Relaxed structures from a DFT study of Si on an inner site of N in free-standing monolayer WSi2N4

They can include metastable forms and reference structures, such as a clean host or a free molecule. Learned potentials proposed many of the starting structures, and made any amorphous part.

A slab (N143Si73W36, net moment 1 μB), relaxed in rev-vdW-DF2:
252
Lattice="17.4433 0 0 -8.7216 15.1063 0 0 0 23" pbc="T T F"
N 1.461 0.837 7.861
N 4.373 0.833 7.86
N 7.271 0.838 7.877
N 10.172 0.838 7.877
N 13.071 0.833 7.861
N 15.983 0.837 7.861
N 0 3.366 7.862
N 2.909 3.358 7.878
N 5.815 3.357 7.881
N 8.722 3.357 7.88
N 11.628 3.357 7.881
N 14.534 3.358 7.879
N -1.454 5.886 7.864
N 1.454 5.886 7.864
N 4.361 5.875 7.882
N 7.268 5.875 7.881
N 10.175 5.875 7.881
N 13.082 5.875 7.882
N -2.908 8.395 7.879
N 0 8.398 7.878
N 2.908 8.395 7.879
N 5.815 8.393 7.882
N 8.722 8.393 7.881
N 11.628 8.393 7.881
N -4.359 10.909 7.88
N -1.453 10.911 7.878
N 1.453 10.91 7.879
N 4.36 10.909 7.88
N 7.268 10.912 7.884
N 10.175 10.912 7.884
N -5.805 13.423 7.865
N -2.903 13.425 7.879
N 0 13.426 7.876
N 2.903 13.425 7.879
N 5.806 13.423 7.866
N 8.722 13.427 7.878
Si 0 1.681 8.357
Si 2.917 1.674 8.357
Si 5.818 1.676 8.373
Si 8.722 1.678 8.376
Si 11.626 1.676 8.373
Si 14.527 1.674 8.358
Si -1.452 4.205 8.366
Si 1.452 4.205 8.366
Si 4.361 4.196 8.381
Si 7.268 4.196 8.377
Si 10.175 4.196 8.377
Si 13.082 4.196 8.381
Si -2.906 6.716 8.374
Si 0 6.718 8.371
Si 2.906 6.716 8.374
Si 5.814 6.714 8.378
Si 8.722 6.714 8.377
Si 11.629 6.714 8.378
Si -4.361 9.232 8.377
Si -1.454 9.233 8.375
Si 1.454 9.233 8.376
Si 4.361 9.232 8.377
Si 7.268 9.233 8.378
Si 10.175 9.233 8.378
Si -2.906 11.748 8.376
Si 0 11.749 8.375
Si 2.906 11.748 8.376
Si -5.812 11.75 8.376
Si 5.812 11.75 8.376
Si 8.722 11.751 8.383
Si -7.26 14.266 8.359
Si -4.356 14.265 8.372
Si -1.451 14.266 8.374
Si 1.452 14.266 8.374
Si 4.356 14.265 8.372
Si 7.26 14.266 8.36
N 2.963 1.645 10.095
N 14.479 1.644 10.096
N 0 1.681 10.087
N 5.824 1.675 10.118
N 8.722 1.679 10.12
N 11.619 1.675 10.118
N -1.448 4.245 10.103
N 1.449 4.243 10.104
N 4.364 4.199 10.125
N 7.27 4.198 10.121
N 10.173 4.198 10.121
N 13.079 4.199 10.124
N -2.91 6.72 10.12
N 0 6.721 10.118
N 2.909 6.72 10.12
N 5.815 6.714 10.122
N 8.721 6.716 10.122
N 11.628 6.715 10.122
N -4.361 9.233 10.12
N -1.453 9.234 10.12
N 1.453 9.234 10.12
N 4.361 9.233 10.121
N 7.27 9.232 10.123
N 10.173 9.232 10.123
N -5.81 11.747 10.122
N -2.906 11.748 10.12
N 0 11.75 10.12
N 2.906 11.748 10.121
N 5.81 11.747 10.122
N 8.722 11.751 10.128
N -7.239 14.243 10.1
N 7.239 14.244 10.102
N -4.354 14.264 10.12
N -1.45 14.264 10.118
N 1.45 14.264 10.119
N 4.354 14.264 10.12
W 1.521 2.537 11.309
W 15.922 2.54 11.309
W 8.723 15.05 11.307
W 2.919 0.004 11.376
W 14.524 0.005 11.376
W 4.376 2.512 11.377
W 7.272 2.518 11.373
W 10.171 2.518 11.373
W 13.067 2.513 11.377
W -2.91 5.048 11.378
W 0 5.047 11.375
W 2.909 5.047 11.378
W 5.816 5.036 11.375
W 8.722 5.037 11.374
W 11.627 5.036 11.375
W -4.362 7.556 11.373
W -1.454 7.558 11.373
W 1.454 7.558 11.373
W 4.362 7.556 11.373
W 7.269 7.554 11.375
W 10.174 7.554 11.375
W -5.813 10.07 11.374
W -2.907 10.071 11.374
W 0 10.072 11.374
W 2.907 10.071 11.374
W 5.813 10.07 11.374
W 8.722 10.071 11.376
W -7.26 12.587 11.381
W -4.356 12.584 11.373
W -1.452 12.588 11.374
W 1.452 12.588 11.374
W 4.357 12.584 11.374
W 7.261 12.587 11.382
W -2.9 15.104 11.372
W 0 15.104 11.373
W 2.9 15.104 11.373
N 2.922 1.667 12.648
N 5.826 1.675 12.627
N 8.722 1.679 12.626
N 11.617 1.675 12.627
N 14.52 1.667 12.648
N -1.454 4.203 12.641
N 1.453 4.202 12.641
N 4.363 4.198 12.627
N 7.27 4.197 12.627
N 10.173 4.197 12.627
N 13.08 4.198 12.627
N -2.911 6.722 12.627
N 0 6.721 12.628
N 2.911 6.722 12.627
N 5.815 6.715 12.627
N 8.722 6.715 12.628
N 11.628 6.715 12.627
N -4.361 9.233 12.626
N -1.453 9.234 12.627
N 1.453 9.234 12.627
N 4.361 9.233 12.627
N 7.269 9.232 12.627
N 10.175 9.232 12.627
N -5.807 11.744 12.627
N -2.905 11.748 12.627
N 0 11.75 12.628
N 2.906 11.748 12.627
N 5.807 11.744 12.627
N 8.722 11.752 12.629
N -7.269 14.281 12.644
N -4.355 14.266 12.626
N -1.45 14.265 12.628
N 1.45 14.265 12.628
N 4.355 14.266 12.626
N 7.27 14.281 12.644
Si -0.003 1.735 12.861
Si 2.908 1.669 14.41
Si 5.821 1.676 14.369
Si 8.722 1.678 14.371
Si 11.622 1.676 14.369
Si 14.535 1.669 14.41
Si -1.45 4.2 14.402
Si 1.45 4.2 14.402
Si 4.36 4.194 14.37
Si 7.268 4.196 14.371
Si 10.175 4.196 14.371
Si 13.083 4.195 14.37
Si -2.909 6.719 14.369
Si 0 6.72 14.372
Si 2.909 6.719 14.369
Si 5.814 6.713 14.371
Si 8.722 6.713 14.371
Si 11.629 6.713 14.37
Si -4.36 9.231 14.371
Si -1.454 9.233 14.371
Si 1.454 9.233 14.371
Si 4.36 9.231 14.371
Si 7.268 9.232 14.371
Si 10.175 9.232 14.371
Si -5.81 11.745 14.37
Si -2.905 11.747 14.371
Si 0 11.749 14.372
Si 2.905 11.747 14.372
Si 5.81 11.745 14.37
Si 8.722 11.751 14.372
Si -7.26 14.272 14.41
Si -4.353 14.264 14.372
Si -1.451 14.266 14.372
Si 1.451 14.266 14.372
Si 4.353 14.264 14.372
Si 7.26 14.272 14.409
N 4.378 0.833 14.871
N 7.272 0.837 14.869
N 10.171 0.837 14.869
N 13.066 0.833 14.871
N 2.907 3.355 14.883
N 5.815 3.355 14.866
N 8.722 3.356 14.868
N 11.629 3.355 14.866
N 14.536 3.355 14.883
N -1.457 5.889 14.868
N 1.457 5.889 14.868
N 4.36 5.874 14.867
N 7.268 5.874 14.868
N 10.175 5.874 14.868
N 13.083 5.874 14.867
N -2.908 8.396 14.869
N 0 8.398 14.87
N 2.908 8.396 14.869
N 5.815 8.392 14.867
N 8.722 8.393 14.868
N 11.629 8.392 14.867
N -4.358 10.907 14.868
N -1.453 10.91 14.869
N 1.453 10.91 14.869
N 4.358 10.907 14.869
N 7.267 10.911 14.867
N 10.176 10.911 14.867
N -5.803 13.417 14.866
N -2.902 13.424 14.868
N 0 13.426 14.871
N 2.902 13.424 14.869
N 5.803 13.417 14.866
N 8.722 13.429 14.883
Si 0 1.667 14.966
N 1.539 0.788 15.139
N 15.904 0.788 15.14
N 0 3.448 15.12

A slab (N143Si73W36, charge -1), relaxed in rev-vdW-DF2:
252
Lattice="17.4433 0 0 -8.7216 15.1063 0 0 0 23" pbc="T T F"
N 1.46 0.836 7.862
N 4.371 0.834 7.856
N 7.271 0.838 7.871
N 10.173 0.838 7.871
N 13.073 0.834 7.856
N 15.983 0.836 7.862
N 0 3.364 7.862
N 2.908 3.357 7.875
N 5.814 3.357 7.876
N 8.722 3.357 7.874
N 11.629 3.357 7.876
N 14.536 3.357 7.875
N -1.454 5.886 7.856
N 1.454 5.886 7.856
N 4.36 5.875 7.876
N 7.268 5.875 7.874
N 10.175 5.875 7.874
N 13.083 5.875 7.876
N -2.907 8.395 7.871
N 0 8.399 7.87
N 2.907 8.395 7.871
N 5.814 8.392 7.874
N 8.722 8.393 7.874
N 11.629 8.392 7.874
N -4.358 10.909 7.871
N -1.452 10.911 7.87
N 1.453 10.911 7.87
N 4.358 10.908 7.871
N 7.268 10.911 7.876
N 10.176 10.91 7.876
N -5.805 13.422 7.857
N -2.902 13.425 7.87
N 0 13.427 7.87
N 2.902 13.425 7.87
N 5.805 13.422 7.857
N 8.722 13.427 7.875
Si 0 1.679 8.372
Si 2.913 1.673 8.37
Si 5.815 1.675 8.374
Si 8.722 1.677 8.376
Si 11.629 1.675 8.374
Si 14.53 1.672 8.37
Si -1.451 4.204 8.37
Si 1.451 4.204 8.37
Si 4.358 4.195 8.383
Si 7.267 4.195 8.378
Si 10.176 4.195 8.378
Si 13.085 4.195 8.383
Si -2.905 6.716 8.374
Si 0 6.718 8.372
Si 2.905 6.716 8.374
Si 5.813 6.713 8.378
Si 8.722 6.714 8.377
Si 11.63 6.713 8.378
Si -4.36 9.232 8.376
Si -1.453 9.233 8.374
Si 1.453 9.233 8.374
Si 4.36 9.232 8.376
Si 7.268 9.233 8.378
Si 10.175 9.233 8.378
Si -2.905 11.749 8.374
Si 0 11.749 8.374
Si 2.905 11.749 8.374
Si -5.811 11.751 8.374
Si 5.811 11.751 8.374
Si 8.722 11.752 8.383
Si -7.26 14.265 8.37
Si -4.357 14.265 8.372
Si -1.452 14.266 8.374
Si 1.452 14.266 8.374
Si 4.357 14.265 8.372
Si 7.26 14.265 8.371
N 2.955 1.646 10.102
N 14.488 1.646 10.102
N 0 1.678 10.096
N 5.823 1.676 10.116
N 8.722 1.677 10.117
N 11.621 1.675 10.116
N 4.363 4.197 10.123
N 7.269 4.197 10.119
N 10.175 4.197 10.119
N 13.08 4.197 10.123
N -1.45 4.254 10.102
N 1.45 4.254 10.102
N -2.909 6.723 10.116
N 0 6.727 10.115
N 2.909 6.723 10.116
N 5.815 6.714 10.119
N 8.722 6.714 10.118
N 11.628 6.714 10.119
N -4.36 9.232 10.117
N -1.453 9.236 10.116
N 1.453 9.236 10.116
N 4.36 9.232 10.117
N 7.268 9.231 10.119
N 10.175 9.231 10.119
N -5.808 11.744 10.116
N -2.903 11.747 10.116
N 0 11.749 10.116
N 2.903 11.747 10.116
N 5.808 11.744 10.116
N 8.722 11.747 10.123
N -7.216 14.242 10.102
N 7.216 14.242 10.102
N -4.349 14.261 10.115
N -1.45 14.264 10.116
N 1.45 14.264 10.116
N 4.349 14.261 10.115
W 1.513 2.552 11.317
W 15.93 2.552 11.316
W 8.721 15.037 11.317
W 4.373 2.51 11.376
W 7.271 2.517 11.37
W 10.172 2.517 11.37
W 13.07 2.51 11.376
W -2.907 5.05 11.376
W 2.907 5.05 11.376
W 5.815 5.036 11.372
W 8.722 5.036 11.372
W 11.629 5.036 11.372
W 0 5.051 11.374
W -4.362 7.556 11.37
W -1.454 7.561 11.371
W 1.454 7.561 11.371
W 4.362 7.556 11.37
W 7.268 7.553 11.372
W 10.175 7.553 11.372
W -5.812 10.069 11.37
W -2.906 10.072 11.371
W 0 10.074 11.371
W 2.906 10.072 11.371
W 5.812 10.069 11.37
W 8.722 10.071 11.372
W -7.256 12.582 11.376
W -4.354 12.584 11.371
W -1.451 12.587 11.371
W 1.451 12.587 11.371
W 4.354 12.584 11.371
W 7.255 12.582 11.376
W -5.801 15.099 11.374
W -2.9 15.103 11.371
W 0 15.105 11.371
W 2.9 15.103 11.371
W 5.801 15.099 11.374
N 2.918 1.669 12.643
N 5.826 1.675 12.625
N 8.722 1.678 12.624
N 11.617 1.675 12.625
N 14.525 1.669 12.643
N -1.451 4.211 12.642
N 1.451 4.211 12.643
N 4.362 4.197 12.625
N 7.269 4.196 12.624
N 10.174 4.196 12.624
N 13.081 4.197 12.625
N -2.91 6.726 12.625
N 0 6.727 12.626
N 2.91 6.726 12.625
N 5.815 6.715 12.624
N 8.722 6.714 12.625
N 11.628 6.715 12.624
N -4.36 9.232 12.624
N -1.453 9.236 12.626
N 1.453 9.236 12.626
N 4.36 9.232 12.624
N 7.268 9.231 12.624
N 10.176 9.231 12.624
N -5.806 11.741 12.625
N -2.903 11.747 12.626
N 0 11.749 12.626
N 2.903 11.747 12.626
N 5.805 11.741 12.625
N 8.722 11.748 12.625
N -7.254 14.262 12.642
N -4.349 14.261 12.626
N -1.45 14.265 12.626
N 1.45 14.265 12.626
N 4.349 14.261 12.626
N 7.254 14.262 12.643
Si 0 1.679 12.845
Si 2.903 1.669 14.4
Si 5.818 1.676 14.365
Si 8.722 1.677 14.366
Si 11.625 1.676 14.365
Si 14.54 1.669 14.401
Si -1.443 4.197 14.4
Si 1.443 4.197 14.4
Si 4.356 4.193 14.364
Si 7.267 4.195 14.365
Si 10.177 4.195 14.365
Si 13.087 4.193 14.364
Si -2.907 6.718 14.365
Si 0 6.72 14.368
Si 2.907 6.719 14.365
Si 5.813 6.713 14.365
Si 8.722 6.714 14.366
Si 11.63 6.713 14.366
Si -4.36 9.232 14.366
Si -1.454 9.234 14.368
Si 1.453 9.234 14.368
Si 4.36 9.232 14.366
Si 7.268 9.233 14.365
Si 10.175 9.233 14.365
Si -5.81 11.748 14.365
Si -2.905 11.748 14.368
Si 0 11.749 14.368
Si 2.905 11.748 14.368
Si 5.81 11.748 14.365
Si 8.722 11.755 14.364
Si -7.262 14.276 14.4
Si -4.355 14.264 14.368
Si -1.452 14.266 14.368
Si 1.452 14.266 14.368
Si 4.355 14.264 14.368
Si 7.262 14.276 14.4
N 4.377 0.834 14.871
N 7.272 0.838 14.87
N 10.171 0.838 14.871
N 13.066 0.834 14.871
Si -0.001 1.679 14.943
N 2.906 3.356 14.884
N 5.814 3.356 14.867
N 8.722 3.357 14.868
N 11.629 3.356 14.868
N 14.537 3.356 14.884
N -1.457 5.891 14.871
N 1.457 5.891 14.871
N 4.36 5.875 14.867
N 7.268 5.875 14.869
N 10.175 5.874 14.869
N 13.084 5.875 14.868
N -2.908 8.397 14.87
N 0 8.4 14.872
N 2.908 8.397 14.871
N 5.814 8.392 14.868
N 8.722 8.393 14.869
N 11.629 8.392 14.868
N -4.358 10.907 14.87
N -1.452 10.911 14.872
N 1.452 10.911 14.872
N 4.357 10.907 14.87
N 7.267 10.911 14.867
N 10.176 10.911 14.867
N -5.802 13.417 14.871
N -2.901 13.424 14.872
N 0 13.426 14.872
N 2.901 13.424 14.872
N 5.802 13.417 14.871
N 8.722 13.43 14.883
N 1.54 0.789 15.142
N 15.902 0.789 15.144
N 0 3.458 15.142

A slab (N143Si73W36, charge -2, net moment 1 μB), relaxed in rev-vdW-DF2:
252
Lattice="17.4433 0 0 -8.7216 15.1063 0 0 0 23" pbc="T T F"
N 1.454 0.839 7.825
N 4.364 0.836 7.805
N 7.269 0.838 7.807
N 10.174 0.838 7.807
N 13.079 0.836 7.805
N 15.989 0.839 7.825
N 0 3.358 7.825
N 2.905 3.356 7.823
N 5.813 3.356 7.811
N 8.722 3.357 7.806
N 11.63 3.356 7.811
N 14.538 3.356 7.823
N -1.453 5.879 7.805
N 1.453 5.879 7.805
N 4.359 5.874 7.811
N 7.267 5.874 7.805
N 10.176 5.874 7.805
N 13.084 5.874 7.811
N -2.906 8.394 7.807
N 0 8.395 7.809
N 2.906 8.394 7.807
N 5.814 8.393 7.806
N 8.722 8.393 7.805
N 11.629 8.393 7.806
N -4.359 10.91 7.807
N -1.453 10.911 7.807
N 1.453 10.911 7.807
N 4.359 10.91 7.807
N 7.268 10.912 7.811
N 10.175 10.912 7.811
N -5.81 13.426 7.805
N -2.905 13.427 7.809
N 0 13.427 7.807
N 2.905 13.427 7.809
N 5.81 13.426 7.805
N 8.722 13.43 7.823
Si 2.908 1.674 8.338
Si 5.812 1.676 8.32
Si 8.722 1.677 8.316
Si 11.631 1.676 8.32
Si 14.535 1.674 8.337
Si -1.45 4.199 8.337
Si 1.45 4.199 8.338
Si 4.356 4.194 8.328
Si 7.266 4.195 8.317
Si 10.177 4.195 8.317
Si 13.087 4.194 8.328
Si -2.904 6.713 8.32
Si 0 6.713 8.323
Si 2.904 6.713 8.32
Si 5.812 6.713 8.317
Si 8.722 6.714 8.314
Si 11.631 6.713 8.317
Si -4.359 9.232 8.316
Si -1.453 9.232 8.318
Si 1.453 9.232 8.318
Si 4.359 9.232 8.316
Si 7.268 9.234 8.317
Si 10.175 9.234 8.317
Si -2.907 11.75 8.318
Si 0 11.749 8.318
Si 2.907 11.75 8.318
Si -5.813 11.753 8.32
Si 5.813 11.753 8.32
Si 8.722 11.755 8.328
Si -7.264 14.269 8.337
Si -4.361 14.267 8.323
Si -1.454 14.266 8.318
Si 1.454 14.266 8.318
Si 4.361 14.267 8.323
Si 7.264 14.269 8.337
Si 0 1.678 8.36
N 0 1.679 10.086
N 2.94 1.652 10.065
N 5.821 1.675 10.057
N 8.722 1.676 10.053
N 11.622 1.675 10.057
N 14.503 1.652 10.065
N -1.447 4.238 10.065
N 1.447 4.238 10.065
N 4.362 4.197 10.064
N 7.269 4.197 10.054
N 10.175 4.197 10.054
N 13.081 4.197 10.064
N -2.908 6.721 10.058
N 0 6.724 10.062
N 2.908 6.721 10.058
N 5.816 6.714 10.054
N 8.722 6.714 10.052
N 11.628 6.714 10.054
N -4.359 9.233 10.054
N -1.453 9.236 10.057
N 1.453 9.236 10.057
N 4.359 9.233 10.054
N 7.269 9.231 10.054
N 10.175 9.231 10.054
N -5.808 11.745 10.057
N -2.903 11.748 10.057
N 0 11.749 10.056
N 2.903 11.748 10.057
N 5.808 11.745 10.057
N 8.722 11.748 10.064
N -7.228 14.252 10.065
N -4.352 14.262 10.062
N -1.45 14.264 10.057
N 1.45 14.264 10.057
N 4.352 14.262 10.062
N 7.228 14.252 10.065
W 8.722 -0.002 11.311
W 1.494 2.541 11.315
W 4.372 2.512 11.32
W 7.271 2.518 11.307
W 10.172 2.518 11.307
W 13.072 2.512 11.319
W 15.949 2.541 11.315
W -2.908 5.047 11.319
W 0 5.05 11.328
W 2.908 5.047 11.32
W 5.815 5.036 11.31
W 8.722 5.036 11.307
W 11.628 5.036 11.31
W -4.363 7.556 11.307
W -1.454 7.561 11.314
W 1.454 7.561 11.314
W 4.363 7.556 11.307
W 7.269 7.553 11.307
W 10.175 7.553 11.307
W -5.813 10.068 11.307
W -2.906 10.072 11.311
W 0 10.073 11.312
W 2.906 10.072 11.311
W 5.813 10.068 11.307
W 8.722 10.07 11.31
W -7.258 12.582 11.319
W -4.355 12.584 11.314
W -1.452 12.587 11.312
W 1.452 12.587 11.312
W 4.355 12.584 11.314
W 7.258 12.582 11.32
W -5.802 15.099 11.328
W -2.901 15.103 11.314
W 2.901 15.103 11.314
W 5.802 15.099 11.328
W 8.722 15.059 11.315
N 2.938 1.668 12.593
N 5.832 1.678 12.564
N 8.722 1.68 12.561
N 11.612 1.678 12.564
N 14.506 1.668 12.592
N -1.46 4.228 12.592
N 1.46 4.228 12.593
N 4.366 4.199 12.566
N 7.271 4.198 12.56
N 10.172 4.198 12.56
N 13.077 4.199 12.566
N -2.915 6.729 12.564
N 0 6.732 12.573
N 2.915 6.729 12.564
N 5.817 6.716 12.56
N 8.722 6.714 12.56
N 11.626 6.716 12.56
N -4.362 9.231 12.561
N -1.454 9.237 12.567
N 1.454 9.238 12.567
N 4.362 9.231 12.561
N 7.268 9.229 12.56
N 10.175 9.229 12.56
N -5.805 11.735 12.564
N -2.902 11.746 12.567
N 0 11.749 12.568
N 2.902 11.746 12.567
N 5.805 11.735 12.564
N 8.722 11.743 12.566
N -7.244 14.246 12.592
N 7.244 14.246 12.593
N -4.346 14.258 12.573
N -1.448 14.265 12.567
N 1.448 14.265 12.567
N 4.346 14.258 12.573
Si 0 1.678 12.961
Si 5.826 1.676 14.304
Si 8.722 1.678 14.302
Si 11.617 1.676 14.304
Si 4.349 4.189 14.307
Si 7.266 4.196 14.301
Si 10.178 4.196 14.301
Si 13.094 4.189 14.307
Si -2.911 6.725 14.304
Si 0 6.721 14.319
Si 2.911 6.725 14.305
Si 5.813 6.712 14.301
Si 8.722 6.714 14.3
Si 11.63 6.712 14.301
Si -4.36 9.232 14.302
Si -1.454 9.234 14.309
Si 1.454 9.235 14.309
Si 4.36 9.232 14.302
Si 7.269 9.234 14.301
Si 10.174 9.234 14.301
Si -5.806 11.741 14.304
Si -2.905 11.748 14.309
Si 0 11.749 14.309
Si 2.905 11.748 14.309
Si 5.806 11.741 14.304
Si 8.722 11.763 14.307
Si -7.243 14.276 14.35
Si -4.355 14.264 14.319
Si -1.451 14.266 14.309
Si 1.451 14.266 14.309
Si 4.355 14.264 14.319
Si 7.243 14.276 14.35
Si 2.912 1.652 14.35
Si 14.532 1.653 14.35
Si -1.433 4.213 14.35
Si 1.433 4.213 14.35
N 4.406 0.833 14.819
N 7.28 0.838 14.813
N 10.163 0.838 14.813
N 13.037 0.833 14.819
N 2.905 3.355 14.825
N 5.818 3.358 14.808
N 8.722 3.359 14.807
N 11.626 3.358 14.808
N 14.538 3.355 14.825
N -1.47 5.917 14.819
N 1.47 5.917 14.82
N 4.364 5.877 14.808
N 7.269 5.876 14.807
N 10.174 5.876 14.807
N 13.08 5.877 14.808
N -2.912 8.403 14.813
N 0 8.407 14.818
N 2.912 8.404 14.813
N 5.816 8.392 14.807
N 8.722 8.391 14.807
N 11.628 8.392 14.807
N -4.353 10.901 14.813
N -1.451 10.911 14.817
N 1.451 10.911 14.817
N 4.353 10.901 14.813
N 7.268 10.907 14.808
N 10.176 10.907 14.808
N -5.786 13.392 14.819
N -2.895 13.421 14.818
N 0 13.425 14.817
N 2.895 13.421 14.818
N 5.786 13.392 14.819
N 8.722 13.431 14.824
N 1.626 0.74 15.072
N 15.817 0.74 15.072
N 0 3.556 15.072
Si 0 1.678 15.195
